Relaxed structures from a DFT study of EtSH adsorbed on Si(100)-(2×1), with one NH2 and one H on each dimer, and every NH2 on the same side of the row

They can include metastable forms and reference structures, such as a clean host or a free molecule. Learned potentials proposed many of the starting structures, and made any amorphous part.

A slab (C2H34N4SSi56), relaxed in r2SCAN+rVV10 with the first 32 atoms held:
97
Lattice="10.8715 0 0 0 10.8715 0 0 0 32" pbc="T T F"
H 0.806 0.806 5.006
H 6.239 0.804 5
H 1.912 1.912 5.006
H 7.35 1.914 5
H 3.524 3.524 5.006
H 8.957 3.522 5
H 4.63 4.63 5.006
H 10.068 4.632 5
H 0.804 6.239 5
H 6.242 6.242 5.006
H 7.348 7.348 5.006
H 1.914 7.35 5
H 3.522 8.957 5
H 8.959 8.959 5.006
H 4.632 10.068 5
H 10.066 10.066 5.006
Si 0 0 5.928
Si 5.436 0 5.928
Si 2.718 2.718 5.928
Si 8.154 2.718 5.928
Si 0 5.436 5.928
Si 5.436 5.436 5.928
Si 2.718 8.154 5.928
Si 8.154 8.154 5.928
Si 4.077 1.359 7.287
Si 9.513 1.359 7.287
Si 1.359 4.077 7.287
Si 6.795 4.077 7.287
Si 4.077 6.795 7.287
Si 9.513 6.795 7.287
Si 1.359 9.513 7.287
Si 6.795 9.513 7.287
Si 8.134 0.024 8.645
Si 5.462 2.696 8.643
Si 10.848 2.739 8.645
Si 8.176 5.409 8.642
Si 2.695 5.461 8.643
Si 0.024 8.135 8.645
Si 5.411 8.177 8.642
Si 2.735 10.85 8.644
Si 1.353 1.356 9.926
Si 4.08 4.08 9.915
Si 6.791 6.79 9.912
Si 9.519 9.52 9.925
Si 6.802 1.364 10.084
Si 9.509 4.071 10.084
Si 1.358 6.796 10.081
Si 4.073 9.514 10.078
Si 2.724 2.717 11.226
Si 5.438 5.434 11.24
Si 8.159 8.142 11.219
Si 10.87 0.005 11.265
Si 5.441 -0.001 11.467
Si 8.164 2.71 11.501
Si 0.005 5.424 11.472
Si 2.724 8.149 11.481
Si 4.016 1.436 12.71
Si 1.449 4.007 12.715
Si 6.721 4.149 12.732
Si 4.164 6.73 12.731
Si 9.44 6.857 12.709
Si 6.883 9.44 12.695
Si 1.296 9.579 12.736
Si 9.604 1.299 12.78
Si 2.235 0.507 13.934
Si 4.918 3.231 13.942
Si 7.644 5.951 13.938
Si 10.352 8.653 13.918
Si 0.556 2.237 13.997
Si 3.222 4.956 13.966
Si 5.956 7.681 13.959
Si 8.645 10.367 13.966
H 2.657 0.15 15.325
H 5.294 2.844 15.339
H 8.028 5.582 15.339
H 10.704 8.244 15.315
N 2.867 5.452 15.601
N 5.659 8.219 15.597
N 8.225 10.746 15.614
N 0.366 2.724 15.652
H 2.377 6.334 15.689
H 5.057 9.03 15.681
H 8.015 0.835 15.846
H 10.57 3.452 15.869
H 7.556 10.124 16.055
H 2.384 4.757 16.159
H 5.329 7.508 16.239
H 0.328 1.982 16.345
H 1.705 9.19 16.446
H 10.181 10.195 16.882
C 1.473 9.29 17.508
H 0.114 7.612 17.607
S 0.274 10.646 17.713
H 1.794 7.215 18.001
H 2.376 9.654 18.003
C 1.014 7.974 18.108
H 0.786 8.086 19.168

A slab (C2H34N4SSi56), relaxed in r2SCAN+rVV10 with the first 32 atoms held:
97
Lattice="10.8715 0 0 0 10.8715 0 0 0 32" pbc="T T F"
H 0.806 0.806 5.006
H 6.239 0.804 5
H 1.912 1.912 5.006
H 7.35 1.914 5
H 3.524 3.524 5.006
H 8.957 3.522 5
H 4.63 4.63 5.006
H 10.068 4.632 5
H 0.804 6.239 5
H 6.242 6.242 5.006
H 7.348 7.348 5.006
H 1.914 7.35 5
H 3.522 8.957 5
H 8.959 8.959 5.006
H 4.632 10.068 5
H 10.066 10.066 5.006
Si 0 0 5.928
Si 5.436 0 5.928
Si 2.718 2.718 5.928
Si 8.154 2.718 5.928
Si 0 5.436 5.928
Si 5.436 5.436 5.928
Si 2.718 8.154 5.928
Si 8.154 8.154 5.928
Si 4.077 1.359 7.287
Si 9.513 1.359 7.287
Si 1.359 4.077 7.287
Si 6.795 4.077 7.287
Si 4.077 6.795 7.287
Si 9.513 6.795 7.287
Si 1.359 9.513 7.287
Si 6.795 9.513 7.287
Si 8.133 0.024 8.643
Si 5.458 2.697 8.644
Si 10.849 2.739 8.644
Si 8.175 5.414 8.644
Si 2.695 5.461 8.643
Si 0.024 8.131 8.644
Si 5.411 8.177 8.643
Si 2.74 10.849 8.645
Si 1.359 1.358 9.922
Si 4.079 4.083 9.919
Si 6.79 6.795 9.918
Si 9.515 9.514 9.92
Si 6.796 1.359 10.08
Si 9.512 4.075 10.08
Si 1.362 6.797 10.083
Si 4.075 9.511 10.083
Si 2.721 2.723 11.232
Si 5.437 5.436 11.245
Si 8.151 8.154 11.23
Si 0.009 10.863 11.245
Si 8.159 2.71 11.481
Si 0.008 5.427 11.474
Si 2.728 8.145 11.489
Si 5.444 10.864 11.476
Si 9.606 1.294 12.728
Si 4.013 1.435 12.708
Si 1.455 4.019 12.729
Si 6.725 4.143 12.726
Si 4.171 6.733 12.746
Si 9.439 6.859 12.703
Si 6.887 9.45 12.729
Si 1.296 9.575 12.739
Si 2.219 0.521 13.923
Si 4.924 3.224 13.937
Si 7.653 5.939 13.931
Si 10.355 8.644 13.926
Si 0.522 2.241 13.964
Si 3.238 4.958 13.986
Si 5.972 7.672 13.98
Si 8.681 10.384 13.967
H 2.637 0.181 15.319
H 5.305 2.833 15.333
H 8.043 5.566 15.33
H 10.704 8.221 15.318
N 0.204 2.724 15.612
N 2.922 5.43 15.628
N 5.706 8.149 15.636
N 8.381 10.867 15.622
H 7.875 0.867 15.73
H 10.621 3.622 15.728
H 2.502 6.339 15.788
H 5.089 8.941 15.779
H 10.595 2.039 16.184
H 2.475 4.74 16.218
H 5.395 7.403 16.248
H 7.924 10.162 16.191
H 0.651 10.198 16.457
S 2.424 8.766 17.006
C 1.012 9.844 17.424
H 0.22 9.225 17.846
H 2.135 0.764 17.86
H 2.582 8.225 18.226
C 1.379 0.133 18.327
H 0.495 0.746 18.525
H 1.768 10.655 19.284

A slab (C2H34N4SSi56), relaxed in r2SCAN+rVV10 with the first 32 atoms held:
97
Lattice="10.8715 0 0 0 10.8715 0 0 0 32" pbc="T T F"
H 0.806 0.806 5.006
H 6.239 0.804 5
H 1.912 1.912 5.006
H 7.35 1.914 5
H 3.524 3.524 5.006
H 8.957 3.522 5
H 4.63 4.63 5.006
H 10.068 4.632 5
H 0.804 6.239 5
H 6.242 6.242 5.006
H 7.348 7.348 5.006
H 1.914 7.35 5
H 3.522 8.957 5
H 8.959 8.959 5.006
H 4.632 10.068 5
H 10.066 10.066 5.006
Si 0 0 5.928
Si 5.436 0 5.928
Si 2.718 2.718 5.928
Si 8.154 2.718 5.928
Si 0 5.436 5.928
Si 5.436 5.436 5.928
Si 2.718 8.154 5.928
Si 8.154 8.154 5.928
Si 4.077 1.359 7.287
Si 9.513 1.359 7.287
Si 1.359 4.077 7.287
Si 6.795 4.077 7.287
Si 4.077 6.795 7.287
Si 9.513 6.795 7.287
Si 1.359 9.513 7.287
Si 6.795 9.513 7.287
Si 8.13 0.022 8.643
Si 5.452 2.697 8.645
Si 10.849 2.744 8.644
Si 8.18 5.415 8.643
Si 2.693 5.458 8.645
Si 0.023 8.126 8.642
Si 5.415 8.178 8.644
Si 2.741 10.854 8.644
Si 1.364 1.37 9.921
Si 4.066 4.074 9.928
Si 6.799 6.796 9.919
Si 9.511 9.505 9.914
Si 6.79 1.359 10.077
Si 9.518 4.084 10.084
Si 1.356 6.792 10.085
Si 4.077 9.514 10.08
Si 5.443 5.429 11.228
Si 8.158 8.151 11.245
Si 0.012 10.859 11.213
Si 2.708 2.725 11.267
Si 8.158 2.714 11.467
Si 0.01 5.431 11.499
Si 2.723 8.148 11.473
Si 5.439 10.867 11.481
Si 9.6 1.278 12.683
Si 4.004 1.422 12.733
Si 6.731 4.145 12.715
Si 4.17 6.728 12.71
Si 9.446 6.869 12.739
Si 6.881 9.448 12.733
Si 1.299 9.591 12.712
Si 1.436 4.016 12.782
Si 2.195 0.52 13.938
Si 4.939 3.219 13.932
Si 7.639 5.939 13.935
Si 10.374 8.682 13.929
Si 0.452 2.227 13.972
Si 3.267 4.959 13.98
Si 5.947 7.668 13.966
Si 8.677 10.398 13.956
H 2.573 0.121 15.333
H 5.322 2.852 15.335
H 7.999 5.537 15.332
H 10.776 8.338 15.327
N 10.659 2.648 15.505
N 8.384 0.058 15.597
N 3.071 5.486 15.631
N 5.606 8.149 15.608
H 7.798 0.879 15.686
H 5.134 9.039 15.716
H 2.505 6.308 15.801
H 10.511 5.837 15.909
H 10.149 1.933 16.008
H 0.2 3.329 16.128
H 5.12 7.454 16.164
H 8.042 10.219 16.234
H 2.855 4.79 16.332
H 8.581 7.632 16.584
S 0.08 5.799 17.18
C 8.809 7.546 17.647
H 8.644 5.384 17.698
H 9.53 8.323 17.907
C 9.351 6.168 17.974
H 7.881 7.725 18.195
H 9.556 6.066 19.041

A slab (H28N4Si56), relaxed in r2SCAN+rVV10 with the first 32 atoms held:
88
Lattice="10.8715 0 0 0 10.8715 0 0 0 28" pbc="T T F"
H 0.806 0.806 5.006
H 6.239 0.804 5
H 1.912 1.912 5.006
H 7.35 1.914 5
H 3.524 3.524 5.006
H 8.957 3.522 5
H 4.63 4.63 5.006
H 10.068 4.632 5
H 0.804 6.239 5
H 6.242 6.242 5.006
H 7.348 7.348 5.006
H 1.914 7.35 5
H 3.522 8.957 5
H 8.959 8.959 5.006
H 4.632 10.068 5
H 10.066 10.066 5.006
Si 0 0 5.928
Si 5.436 0 5.928
Si 2.718 2.718 5.928
Si 8.154 2.718 5.928
Si 0 5.436 5.928
Si 5.436 5.436 5.928
Si 2.718 8.154 5.928
Si 8.154 8.154 5.928
Si 4.077 1.359 7.287
Si 9.513 1.359 7.287
Si 1.359 4.077 7.287
Si 6.795 4.077 7.287
Si 4.077 6.795 7.287
Si 9.513 6.795 7.287
Si 1.359 9.513 7.287
Si 6.795 9.513 7.287
Si 8.131 0.024 8.643
Si 5.454 2.697 8.644
Si 10.85 2.742 8.645
Si 8.178 5.414 8.643
Si 2.694 5.459 8.645
Si 0.023 8.128 8.642
Si 5.413 8.177 8.644
Si 2.742 10.851 8.644
Si 1.363 1.364 9.922
Si 4.072 4.075 9.925
Si 6.797 6.796 9.918
Si 9.511 9.508 9.915
Si 6.792 1.361 10.078
Si 9.517 4.082 10.084
Si 1.356 6.792 10.083
Si 4.076 9.513 10.081
Si 5.443 5.431 11.233
Si 8.158 8.151 11.24
Si 0.012 10.857 11.225
Si 2.715 2.721 11.255
Si 8.156 2.718 11.472
Si 0.007 5.433 11.493
Si 2.721 8.145 11.477
Si 5.442 10.867 11.478
Si 9.597 1.281 12.693
Si 4.008 1.422 12.726
Si 6.734 4.152 12.725
Si 4.169 6.728 12.717
Si 9.44 6.866 12.733
Si 6.882 9.448 12.728
Si 1.294 9.58 12.725
Si 1.44 4.013 12.76
Si 2.201 0.516 13.931
Si 4.939 3.217 13.93
Si 7.643 5.948 13.949
Si 10.363 8.667 13.939
Si 0.469 2.227 13.957
Si 3.261 4.949 13.973
Si 5.95 7.672 13.966
Si 8.675 10.396 13.96
H 2.578 0.135 15.332
H 5.311 2.849 15.336
H 8.012 5.571 15.348
H 10.74 8.297 15.342
N 10.727 2.687 15.512
N 8.379 0.067 15.596
N 3.031 5.444 15.633
N 5.617 8.174 15.603
H 7.806 0.898 15.679
H 5.139 9.06 15.703
H 2.353 6.172 15.815
H 10.219 1.978 16.027
H 0.429 3.242 16.129
H 5.152 7.484 16.182
H 8.022 10.236 16.234
H 2.954 4.724 16.337
